Relaxed structures from a DFT study of these cases:
- pseudomorphic V on monolayer MoS2
- V (Im-3m)

They can include metastable forms and reference structures, such as a clean host or a free molecule. Learned potentials proposed many of the starting structures, and made any amorphous part.

Whole layers (MoS2V, net moment 4 μB), relaxed in r2SCAN+rVV10:
4
Lattice="3.1724 0 0 1.5862 2.7474 0 0 0 25.1" pbc="T T F"
S 1.586 0.916 1.891
Mo 0 0 3.425
S 1.586 0.916 5.123
V 3.172 1.832 6.778

Whole layers (MoS2V, net moment 3.8 μB), relaxed in r2SCAN+rVV10:
4
Lattice="3.1724 0 0 1.5862 2.7474 0 0 0 25.1" pbc="T T F"
S 1.586 0.916 1.981
Mo 0 0 3.534
S 1.586 0.916 5.112
V 1.586 0.916 7.491

Whole layers (MoS2V, net moment 2.3 μB), relaxed in r2SCAN+rVV10:
4
Lattice="3.1724 0 0 1.5862 2.7474 0 0 0 25.1" pbc="T T F"
S 1.388 0.801 2.046
Mo 4.56 2.633 3.579
S 1.388 0.801 5.241
V 4.56 2.633 6.63

Whole layers (MoS2V), relaxed in PBEsol:
4
Lattice="3.1408 0 0 1.5704 2.72 0 0 0 24.85" pbc="T T F"
S 1.57 0.907 1.946
Mo 0 0 3.48
S 1.57 0.907 5.187
V 0 0 6.451

Whole layers (MoS2V), relaxed in rev-vdW-DF2:
4
Lattice="3.1701 0 0 1.585 2.7454 0 0 0 25.0817" pbc="T T F"
S 1.585 0.915 1.965
Mo 0 0 3.507
S 1.585 0.915 5.234
V 0 0 6.512

Whole layers (MoS2V2, net moment 1.2 μB), relaxed in r2SCAN+rVV10:
5
Lattice="3.1724 0 0 1.5862 2.7474 0 0 0 25.1" pbc="T T F"
S 1.586 0.916 1.937
Mo 0 0 3.471
S 1.586 0.916 5.137
V 0 0 6.654
V 1.586 0.916 8.458

Whole layers (MoS2V2, net moment 1.2 μB), relaxed in r2SCAN+rVV10:
5
Lattice="3.1724 0 0 1.5862 2.7474 0 0 0 25.1" pbc="T T F"
S 1.428 0.824 1.982
Mo 4.6 2.656 3.52
S 1.428 0.824 5.174
V 4.6 2.656 6.688
V 3.013 1.74 8.494

Whole layers (MoS2V2, net moment 0.5 μB), relaxed in r2SCAN+rVV10:
5
Lattice="3.1724 0 0 1.5862 2.7474 0 0 0 25.1" pbc="T T F"
S 1.586 0.916 1.896
Mo 0 0 3.423
S 1.586 0.916 5.133
V 3.172 1.832 6.816
V 1.586 0.916 8.608

Whole layers (MoS2V2, net moment 0.6 μB), relaxed in r2SCAN+rVV10:
5
Lattice="3.1724 0 0 1.5862 2.7474 0 0 0 25.1" pbc="T T F"
S 1.744 1.007 1.947
Mo 0.158 0.091 3.475
S 1.744 1.007 5.178
V 3.329 1.922 6.84
V 0.162 0.093 8.634

Whole layers (MoS2V2), relaxed in r2SCAN+rVV10:
5
Lattice="3.1724 0 0 1.5862 2.7474 0 0 0 25.1" pbc="T T F"
S 1.586 0.916 1.987
Mo 0 0 3.539
S 1.586 0.916 5.117
V 1.586 0.916 7.565
V 0 0 9.279

Whole layers (MoS2V2), relaxed in r2SCAN+rVV10:
5
Lattice="3.1724 0 0 1.5862 2.7474 0 0 0 25.1" pbc="T T F"
S 1.745 1.007 2.029
Mo 0.158 0.092 3.583
S 1.744 1.007 5.157
V 1.745 1.008 7.602
V 3.332 1.923 9.317

Whole layers (MoS2V2, net moment 1.2 μB), relaxed in PBEsol:
5
Lattice="3.1408 0 0 1.5704 2.72 0 0 0 24.85" pbc="T T F"
S 1.57 0.907 1.918
Mo 0 0 3.464
S 1.57 0.907 5.107
V 0 0 6.633
V 3.141 1.813 8.317

Whole layers (MoS2V2, net moment 1.2 μB), relaxed in rev-vdW-DF2:
5
Lattice="3.1701 0 0 1.585 2.7454 0 0 0 25.0817" pbc="T T F"
S 1.585 0.915 1.935
Mo 0 0 3.489
S 1.585 0.915 5.15
V 0 0 6.701
V 3.17 1.83 8.391

Whole layers (MoS2V3, net moment 1.9 μB), relaxed in r2SCAN+rVV10:
6
Lattice="3.1724 0 0 1.5862 2.7474 0 0 0 25.1" pbc="T T F"
S 1.586 0.916 1.984
Mo 0 0 3.523
S 1.586 0.916 5.171
V 0 0 6.628
V 3.172 1.832 8.493
V 0 0 10.193

Whole layers (MoS2V3, net moment 2.6 μB), relaxed in r2SCAN+rVV10:
6
Lattice="3.1724 0 0 1.5862 2.7474 0 0 0 25.1" pbc="T T F"
S 1.586 0.916 1.945
Mo 0 0 3.484
S 1.586 0.916 5.138
V 0 0 6.595
V 3.172 1.832 8.523
V 1.586 0.916 10.307

Whole layers (MoS2V3, net moment 2.4 μB), relaxed in r2SCAN+rVV10:
6
Lattice="3.1724 0 0 1.5862 2.7474 0 0 0 25.1" pbc="T T F"
S 1.586 0.916 1.958
Mo 0 0 3.493
S 1.586 0.916 5.167
V 0 0 6.614
V 1.586 0.916 8.491
V 3.172 1.832 10.271

Whole layers (MoS2V3, net moment 1.8 μB), relaxed in r2SCAN+rVV10:
6
Lattice="3.1724 0 0 1.5862 2.7474 0 0 0 25.1" pbc="T T F"
S 1.586 0.916 1.987
Mo 0 0 3.524
S 1.586 0.916 5.19
V 0 0 6.646
V 1.586 0.916 8.474
V 0 0 10.174

Whole layers (MoS2V3, net moment 2.4 μB), relaxed in r2SCAN+rVV10:
6
Lattice="3.1724 0 0 1.5862 2.7474 0 0 0 25.1" pbc="T T F"
S 1.19 0.687 1.985
Mo 4.363 2.519 3.518
S 1.197 0.691 5.194
V 4.387 2.533 6.616
V 2.087 1.205 8.568
V 0.259 0.15 10.316

Whole layers (MoS2V3, net moment 3.8 μB), relaxed in r2SCAN+rVV10:
6
Lattice="3.1724 0 0 1.5862 2.7474 0 0 0 25.1" pbc="T T F"
S 1.586 0.916 1.989
Mo 0 0 3.542
S 1.586 0.916 5.12
V 1.586 0.916 7.529
V 3.172 1.832 9.346
V 0 0 11.12

Whole layers (MoS2V3, net moment 3.5 μB), relaxed in r2SCAN+rVV10:
6
Lattice="3.1724 0 0 1.5862 2.7474 0 0 0 25.1" pbc="T T F"
S 1.454 0.84 2.053
Mo 4.627 2.671 3.605
S 1.454 0.84 5.181
V 1.454 0.839 7.597
V 3.039 1.755 9.348
V 1.454 0.839 11.061

Whole layers (MoS2V3, net moment 3.9 μB), relaxed in r2SCAN+rVV10:
6
Lattice="3.1724 0 0 1.5862 2.7474 0 0 0 25.1" pbc="T T F"
S 1.586 0.916 1.979
Mo 0 0 3.532
S 1.586 0.916 5.111
V 1.586 0.916 7.536
V 0 0 9.359
V 3.172 1.832 11.13

Whole layers (MoS2V3, net moment 3.6 μB), relaxed in r2SCAN+rVV10:
6
Lattice="3.1724 0 0 1.5862 2.7474 0 0 0 25.1" pbc="T T F"
S 1.717 0.991 2.045
Mo 0.131 0.075 3.597
S 1.717 0.991 5.176
V 1.721 0.994 7.602
V 0.133 0.077 9.358
V 1.72 0.993 11.069

Whole layers (MoS2V3, net moment 3.5 μB), relaxed in r2SCAN+rVV10:
6
Lattice="3.1724 0 0 1.5862 2.7474 0 0 0 25.1" pbc="T T F"
S 1.586 0.916 1.903
Mo 0 0 3.433
S 1.586 0.916 5.127
V 3.172 1.832 6.752
V 0 0 8.664
V 1.586 0.916 10.471

Whole layers (MoS2V3, net moment 2.8 μB), relaxed in r2SCAN+rVV10:
6
Lattice="3.1724 0 0 1.5862 2.7474 0 0 0 25.1" pbc="T T F"
S 1.586 0.916 1.93
Mo 0 0 3.455
S 1.586 0.916 5.171
V 3.172 1.832 6.796
V 0 0 8.631
V 3.172 1.832 10.367

Whole layers (MoS2V3, net moment 3.4 μB), relaxed in r2SCAN+rVV10:
6
Lattice="3.1724 0 0 1.5862 2.7474 0 0 0 25.1" pbc="T T F"
S 1.719 0.992 1.937
Mo 0.133 0.076 3.466
S 1.718 0.992 5.161
V 3.301 1.906 6.785
V 0.133 0.077 8.697
V 1.721 0.994 10.504

Whole layers (MoS2V3, net moment 2.9 μB), relaxed in r2SCAN+rVV10:
6
Lattice="3.1724 0 0 1.5862 2.7474 0 0 0 25.1" pbc="T T F"
S 1.586 0.916 1.931
Mo 0 0 3.455
S 1.586 0.916 5.182
V 3.172 1.832 6.825
V 1.586 0.916 8.62
V 3.172 1.832 10.349

Whole layers (MoS2V3, net moment 3.9 μB), relaxed in r2SCAN+rVV10:
6
Lattice="3.1724 0 0 1.5862 2.7474 0 0 0 25.1" pbc="T T F"
S 1.457 0.841 1.914
Mo 4.629 2.673 3.443
S 1.457 0.841 5.151
V 3.041 1.755 6.782
V 1.45 0.837 8.731
V 4.621 2.668 10.543

Whole layers (MoS2V3, net moment 0.9 μB), relaxed in PBEsol:
6
Lattice="3.1408 0 0 1.5704 2.72 0 0 0 24.85" pbc="T T F"
S 1.57 0.907 1.966
Mo 0 0 3.51
S 1.57 0.907 5.16
V 0 0 6.586
V 3.141 1.813 8.436
V 0 0 10.032

Whole layers (MoS2V3, net moment 1.1 μB), relaxed in rev-vdW-DF2:
6
Lattice="3.1701 0 0 1.585 2.7454 0 0 0 25.0817" pbc="T T F"
S 1.585 0.915 1.99
Mo 0 0 3.541
S 1.585 0.915 5.208
V 0 0 6.658
V 3.17 1.83 8.498
V 0 0 10.11
